Relaxed structures from a DFT study of the step N-H* + Hf(OMe)4 → N-Hf(OMe)3* + MeOH on β-Si3N4(0001) with 6.0 NH2 and 6.0 NH per nm²

They can include metastable forms, forms that only their symmetry keeps from distorting, and reference structures, such as a clean host or a free molecule. Many lattices were held, and may come from another functional. Learned potentials proposed many of the starting structures, and made any amorphous part.

A slab (3 C, 53 H, 1 Hf, 69 N, 3 O and 45 Si atoms), relaxed in r2SCAN+rVV10 with the first 60 atoms held:
174
Lattice="13.1581 0 0 -6.5791 11.3953 0 0 0 22" pbc="T T F"
H 10.907 0.976 4.75
H 6.859 1.361 4.75
H 1.971 1.461 4.75
H 4.328 4.775 4.75
H 0.28 5.159 4.75
H 8.55 5.26 4.75
H -2.251 8.573 4.75
H 6.859 8.958 4.75
H 1.971 9.058 4.75
H 4.546 1.866 5.11
H -0.657 2.727 5.11
H 9.268 3.005 5.109
H -2.033 5.664 5.11
H 5.922 6.525 5.11
H 2.69 6.803 5.109
H 4.546 9.463 5.11
H -0.657 10.323 5.11
H -3.89 10.602 5.109
N 8.772 0 5.947
Si 10.487 0.212 5.947
Si 7.731 1.378 5.947
Si 1.52 2.207 5.947
N -0.203 2.392 5.947
N 4.609 2.426 5.947
N 8.752 2.779 5.947
N 2.193 3.798 5.947
Si 3.908 4.011 5.947
Si 1.152 5.177 5.947
Si 8.099 6.006 5.947
N -1.97 6.225 5.947
N 6.376 6.19 5.947
N 2.173 6.577 5.947
N -4.386 7.597 5.947
Si -2.672 7.809 5.947
Si 7.731 8.975 5.947
Si 1.52 9.804 5.947
N -0.203 9.989 5.947
N 4.609 10.023 5.947
N -4.406 10.375 5.947
N 4.386 0 7.399
N 10.985 1.02 7.399
N 1.97 1.372 7.399
N 6.782 1.406 7.399
Si 5.059 1.591 7.399
Si -1.152 2.42 7.399
Si 9.251 3.586 7.399
N -2.193 3.798 7.399
N 4.406 4.818 7.399
N 0.203 5.205 7.399
N 8.549 5.171 7.399
Si -1.52 5.39 7.399
Si 5.427 6.218 7.399
Si 2.672 7.384 7.399
N 4.386 7.597 7.399
N -2.173 8.617 7.399
N 1.97 8.969 7.399
N 6.782 9.003 7.399
Si 5.059 9.188 7.399
Si -1.152 10.017 7.399
Si -3.908 11.183 7.399
Si 10.491 0.2 8.847
Si 7.737 1.388 8.847
N -0.22 2.401 8.844
N 4.616 2.413 8.845
N 8.756 2.793 8.848
N -1.96 6.215 8.849
N 6.36 6.186 8.846
N 2.187 6.584 8.844
Si 7.742 8.983 8.847
Si 1.504 9.808 8.837
N 4.622 10.012 8.845
N -4.401 10.389 8.846
N 8.772 0.002 8.864
Si 1.504 2.21 8.85
N 2.192 3.799 8.878
Si 3.912 3.997 8.851
Si 1.158 5.188 8.852
Si 8.086 6.005 8.851
N -4.384 7.594 8.872
Si -2.664 7.804 8.852
N -0.221 9.986 8.856
N 10.993 1.008 10.295
N 1.95 1.381 10.305
N 6.786 1.404 10.298
Si 5.068 1.578 10.305
Si -1.171 2.418 10.3
Si 9.232 3.597 10.317
N 4.411 4.793 10.308
N 0.215 5.222 10.309
N 8.526 5.173 10.307
Si -1.505 5.393 10.315
Si 5.419 6.195 10.309
Si 2.679 7.396 10.299
N -2.189 8.617 10.306
N 2.01 8.979 10.266
N 6.801 9.009 10.301
Si 5.083 9.178 10.297
Si -3.907 11.203 10.3
N 10.953 3.806 10.41
N 4.397 7.59 10.404
Si -1.14 10.005 10.357
N -2.194 11.393 10.394
Si 7.72 1.325 11.748
N -0.175 2.421 11.684
N 4.56 2.437 11.701
N 8.715 2.722 11.702
N 6.415 6.196 11.697
N -1.999 6.274 11.702
N 2.169 6.547 11.697
Si -2.706 7.825 11.742
Si 1.522 9.822 11.686
N -0.156 9.958 11.729
N 4.603 10.061 11.682
N -4.415 10.331 11.686
Si 10.491 0.229 11.754
Si 1.516 2.218 11.761
Si 3.896 4.016 11.77
Si 1.145 5.173 11.773
Si 8.11 6.001 11.768
Si 7.721 8.965 11.765
N 2.19 3.803 11.918
N 8.752 7.594 11.895
N 2.217 11.388 11.852
H 4.098 1.795 12.35
H 9.477 2.672 12.38
H -0.517 3.091 12.373
H -2.404 5.638 12.391
H 2.934 6.476 12.371
H 6.06 6.857 12.387
H 4.341 9.428 12.428
H -3.804 10.538 12.472
N 6.739 1.144 13.179
N 10.882 1.111 13.182
N 2.049 1.41 13.182
H 5.962 1.796 13.231
N 4.325 4.923 13.179
N 0.157 5.089 13.187
N 8.694 5.193 13.176
N -2.226 8.631 13.233
N 6.75 8.911 13.198
N 1.815 9.113 13.245
H 8.384 4.246 13.345
H 5.309 5.092 13.336
H 1.734 8.106 13.334
H 1.685 0.501 13.426
H 11.846 1.34 13.378
H -0.439 5.879 13.395
H 6.183 9.721 13.408
H -3.009 9.068 13.711
H -1.857 7.939 13.893
H 2.519 9.488 13.865
Hf -0.442 10.089 13.876
H 10.368 0.854 14.014
H 7.276 1.181 14.044
H 2.162 1.989 14.001
H 3.871 4.605 14.027
H 0.657 4.795 14.016
H 8.69 5.745 14.024
H 7.243 8.59 14.022
O -2.113 11.021 14.473
H 4.391 1.669 14.83
O -0.361 8.374 14.974
C 4.282 0.7 15.346
H 1.023 6.887 15.336
O 0.721 10.955 15.293
H 3.271 0.675 15.779
C 0.62 7.809 15.789
H 1.468 8.487 15.962
H 5.002 0.686 16.174
C 0.782 10.915 16.687
H 0.206 7.538 16.77
H 1.765 10.563 17.035
H 7.207 0.521 17.117
H 0.022 10.247 17.121

A slab (3 C, 53 H, 1 Hf, 69 N, 3 O and 45 Si atoms), relaxed in rev-vdW-DF2 with the first 60 atoms held:
174
Lattice="13.1581 0 0 -6.5791 11.3953 0 0 0 22" pbc="T T F"
H 10.907 0.976 4.75
H 6.859 1.361 4.75
H 1.971 1.461 4.75
H 4.328 4.775 4.75
H 0.28 5.159 4.75
H 8.55 5.26 4.75
H -2.251 8.573 4.75
H 6.859 8.958 4.75
H 1.971 9.058 4.75
H 4.546 1.866 5.11
H -0.657 2.727 5.11
H 9.268 3.005 5.109
H -2.033 5.664 5.11
H 5.922 6.525 5.11
H 2.69 6.803 5.109
H 4.546 9.463 5.11
H -0.657 10.323 5.11
H -3.89 10.602 5.109
N 8.772 0 5.947
Si 10.487 0.212 5.947
Si 7.731 1.378 5.947
Si 1.52 2.207 5.947
N -0.203 2.392 5.947
N 4.609 2.426 5.947
N 8.752 2.779 5.947
N 2.193 3.798 5.947
Si 3.908 4.011 5.947
Si 1.152 5.177 5.947
Si 8.099 6.006 5.947
N -1.97 6.225 5.947
N 6.376 6.19 5.947
N 2.173 6.577 5.947
N -4.386 7.597 5.947
Si -2.672 7.809 5.947
Si 7.731 8.975 5.947
Si 1.52 9.804 5.947
N -0.203 9.989 5.947
N 4.609 10.023 5.947
N -4.406 10.375 5.947
N 4.386 0 7.399
N 10.985 1.02 7.399
N 1.97 1.372 7.399
N 6.782 1.406 7.399
Si 5.059 1.591 7.399
Si -1.152 2.42 7.399
Si 9.251 3.586 7.399
N -2.193 3.798 7.399
N 4.406 4.818 7.399
N 0.203 5.205 7.399
N 8.549 5.171 7.399
Si -1.52 5.39 7.399
Si 5.427 6.218 7.399
Si 2.672 7.384 7.399
N 4.386 7.597 7.399
N -2.173 8.617 7.399
N 1.97 8.969 7.399
N 6.782 9.003 7.399
Si 5.059 9.188 7.399
Si -1.152 10.017 7.399
Si -3.908 11.183 7.399
N 8.772 0.002 8.882
Si 10.494 0.207 8.863
Si 7.729 1.387 8.863
Si 1.509 2.205 8.865
N -0.22 2.404 8.856
N 4.614 2.412 8.858
N 8.757 2.792 8.86
N 2.192 3.799 8.895
Si 3.915 4.003 8.867
Si 1.15 5.186 8.868
Si 8.091 6 8.867
N -1.961 6.215 8.861
N 6.361 6.188 8.858
N 2.189 6.582 8.857
N -4.384 7.594 8.89
Si -2.661 7.811 8.869
Si 7.735 8.981 8.863
Si 1.507 9.802 8.852
N -0.222 9.987 8.871
N 4.621 10.011 8.857
N -4.401 10.387 8.858
N 11.001 1.005 10.323
N 1.946 1.378 10.333
N 6.784 1.408 10.327
Si 5.061 1.585 10.332
Si -1.162 2.422 10.326
Si 9.229 3.587 10.343
N 4.417 4.791 10.338
N 0.213 5.227 10.337
N 8.521 5.168 10.336
Si -1.513 5.4 10.34
Si 5.429 6.197 10.335
Si 2.677 7.386 10.326
N -2.185 8.617 10.337
N 2.009 8.976 10.293
N 6.8 9.013 10.33
Si 5.077 9.184 10.322
Si -3.91 11.194 10.325
N 10.952 3.806 10.433
N 4.398 7.589 10.43
Si -1.131 10.008 10.388
N -2.195 11.393 10.42
N -0.181 2.425 11.732
N 8.719 2.724 11.75
N 6.41 6.2 11.747
N -2.001 6.266 11.749
N 2.172 6.551 11.747
Si 1.525 9.814 11.729
N 4.605 10.056 11.729
N -4.412 10.334 11.731
Si 10.498 0.236 11.798
Si 7.712 1.324 11.792
Si 1.517 2.211 11.803
N 4.561 2.43 11.751
Si 3.902 4.022 11.815
Si 1.136 5.174 11.816
Si 8.112 5.992 11.813
Si -2.7 7.831 11.789
Si 7.712 8.966 11.809
N -0.16 9.958 11.78
N 8.751 7.594 11.944
N 2.219 11.387 11.897
N 2.191 3.802 11.965
H 4.07 1.783 12.39
H 9.503 2.652 12.418
H -0.512 3.129 12.41
H -2.44 5.622 12.427
H 2.958 6.458 12.412
H 6.064 6.894 12.424
H 4.311 9.406 12.463
H -3.781 10.538 12.513
N 6.728 1.137 13.237
N 10.879 1.135 13.233
N 2.066 1.398 13.23
N 4.322 4.948 13.231
N 0.135 5.067 13.234
N 8.716 5.182 13.228
H 5.937 1.788 13.28
N -2.219 8.637 13.294
N 6.733 8.898 13.251
N 1.818 9.102 13.301
H 11.848 1.382 13.425
H 8.416 4.221 13.39
H 5.314 5.135 13.379
H -0.492 5.848 13.429
H 1.749 8.083 13.375
H 1.687 0.485 13.473
H 6.151 9.709 13.462
H -3.011 9.072 13.781
H 2.536 9.479 13.919
Hf -0.429 10.098 13.945
H -1.84 7.938 13.957
H 10.368 0.86 14.074
H 7.279 1.199 14.105
H 2.151 1.989 14.056
H 3.877 4.612 14.087
H 0.651 4.802 14.075
H 8.695 5.738 14.084
H 7.241 8.586 14.081
O -2.106 11.018 14.571
H 4.393 1.67 14.969
O -0.357 8.374 15.051
H 1 6.849 15.422
O 0.76 10.967 15.352
C 4.275 0.683 15.467
H 3.25 0.65 15.889
C 0.607 7.784 15.876
H 1.475 8.447 16.063
H 4.988 0.654 16.312
C 0.85 10.946 16.751
H 0.175 7.516 16.861
H 1.845 10.585 17.086
H 7.294 0.567 17.174
H 0.087 10.288 17.215

A slab (3 C, 53 H, 1 Hf, 69 N, 3 O and 45 Si atoms), relaxed in PBEsol with the first 60 atoms held:
174
Lattice="13.1581 0 0 -6.5791 11.3953 0 0 0 22" pbc="T T F"
H 10.907 0.976 4.75
H 6.859 1.361 4.75
H 1.971 1.461 4.75
H 4.328 4.775 4.75
H 0.28 5.159 4.75
H 8.55 5.26 4.75
H -2.251 8.573 4.75
H 6.859 8.958 4.75
H 1.971 9.058 4.75
H 4.546 1.866 5.11
H -0.657 2.727 5.11
H 9.268 3.005 5.109
H -2.033 5.664 5.11
H 5.922 6.525 5.11
H 2.69 6.803 5.109
H 4.546 9.463 5.11
H -0.657 10.323 5.11
H -3.89 10.602 5.109
N 8.772 0 5.947
Si 10.487 0.212 5.947
Si 7.731 1.378 5.947
Si 1.52 2.207 5.947
N -0.203 2.392 5.947
N 4.609 2.426 5.947
N 8.752 2.779 5.947
N 2.193 3.798 5.947
Si 3.908 4.011 5.947
Si 1.152 5.177 5.947
Si 8.099 6.006 5.947
N -1.97 6.225 5.947
N 6.376 6.19 5.947
N 2.173 6.577 5.947
N -4.386 7.597 5.947
Si -2.672 7.809 5.947
Si 7.731 8.975 5.947
Si 1.52 9.804 5.947
N -0.203 9.989 5.947
N 4.609 10.023 5.947
N -4.406 10.375 5.947
N 4.386 0 7.399
N 10.985 1.02 7.399
N 1.97 1.372 7.399
N 6.782 1.406 7.399
Si 5.059 1.591 7.399
Si -1.152 2.42 7.399
Si 9.251 3.586 7.399
N -2.193 3.798 7.399
N 4.406 4.818 7.399
N 0.203 5.205 7.399
N 8.549 5.171 7.399
Si -1.52 5.39 7.399
Si 5.427 6.218 7.399
Si 2.672 7.384 7.399
N 4.386 7.597 7.399
N -2.173 8.617 7.399
N 1.97 8.969 7.399
N 6.782 9.003 7.399
Si 5.059 9.188 7.399
Si -1.152 10.017 7.399
Si -3.908 11.183 7.399
N -0.217 2.407 8.849
Si 1.509 9.803 8.848
N 8.773 0.002 8.883
Si 10.493 0.207 8.857
Si 7.729 1.385 8.858
Si 1.51 2.208 8.858
N 4.612 2.414 8.852
N 8.757 2.788 8.854
N 2.193 3.801 8.895
Si 3.915 4.005 8.861
Si 1.151 5.186 8.862
Si 8.091 6 8.861
N -1.966 6.215 8.855
N 6.364 6.192 8.852
N 2.19 6.58 8.852
N -4.385 7.593 8.891
Si -2.664 7.81 8.863
Si 7.735 8.981 8.857
N -0.218 9.99 8.862
N 4.618 10.013 8.85
N -4.401 10.384 8.851
N 11.013 1.004 10.311
N 1.946 1.373 10.317
N 6.778 1.409 10.316
Si 5.055 1.586 10.324
Si -1.157 2.426 10.319
Si 9.231 3.579 10.335
N 4.427 4.796 10.324
N 0.207 5.232 10.324
N 8.519 5.16 10.323
Si -1.52 5.397 10.33
Si 5.434 6.205 10.326
Si 2.68 7.382 10.32
N -2.179 8.618 10.323
N 2.007 8.97 10.285
N 6.796 9.025 10.318
Si 5.073 9.185 10.312
Si -3.909 11.192 10.312
N 10.951 3.803 10.425
N 4.398 7.591 10.422
Si -1.133 10.013 10.369
N -2.198 11.394 10.407
N -0.171 2.444 11.721
N 4.549 2.429 11.74
N 8.732 2.703 11.738
N 6.42 6.228 11.734
N -2.022 6.256 11.736
N 2.182 6.543 11.74
Si 1.52 9.814 11.713
N 4.583 10.047 11.721
N -4.402 10.328 11.718
Si 10.491 0.236 11.775
Si 7.707 1.313 11.776
Si 1.526 2.216 11.78
Si 3.902 4.025 11.793
Si 1.14 5.171 11.792
Si 8.121 6 11.789
Si -2.694 7.834 11.772
Si 7.717 8.963 11.788
N -0.16 9.97 11.754
N 8.759 7.599 11.936
N 2.218 11.381 11.891
N 2.194 3.805 11.951
H 3.999 1.791 12.35
H 9.549 2.56 12.366
H -0.454 3.214 12.36
H -2.552 5.623 12.37
H 2.991 6.394 12.375
H 6.124 6.996 12.365
H 4.168 9.387 12.388
H -3.717 10.475 12.47
N 6.7 1.127 13.197
N 10.891 1.176 13.168
N 2.102 1.388 13.179
H 5.889 1.762 13.185
H 8.509 4.16 13.218
N 4.335 4.985 13.17
N 0.102 5.052 13.172
N 8.747 5.155 13.162
H 5.322 5.257 13.214
H -0.626 5.767 13.248
N 6.702 8.88 13.192
H 11.861 1.486 13.262
H 1.736 8.064 13.316
N -2.197 8.644 13.26
N 1.799 9.088 13.275
H 6.034 9.646 13.305
H 1.782 0.438 13.36
H -2.984 9.051 13.778
H -1.749 7.976 13.92
H 2.507 9.456 13.91
Hf -0.441 10.131 13.9
H 2.139 1.943 14.034
H 10.462 0.895 14.05
H 7.216 1.208 14.086
H 3.989 4.637 14.065
H 0.577 4.893 14.062
H 8.669 5.633 14.06
H 7.186 8.658 14.062
O -2.127 11.018 14.516
H 4.335 1.663 14.912
O -0.385 8.437 15.036
O 0.725 11.007 15.308
C 4.262 0.673 15.414
H 0.975 6.908 15.363
C 0.571 7.83 15.841
H 3.256 0.617 15.88
H 1.436 8.492 16.055
H 5.01 0.666 16.233
C 0.824 10.945 16.697
H 0.139 7.527 16.818
H 1.837 10.623 17.022
H 0.095 10.236 17.146
H 7.222 0.545 17.158
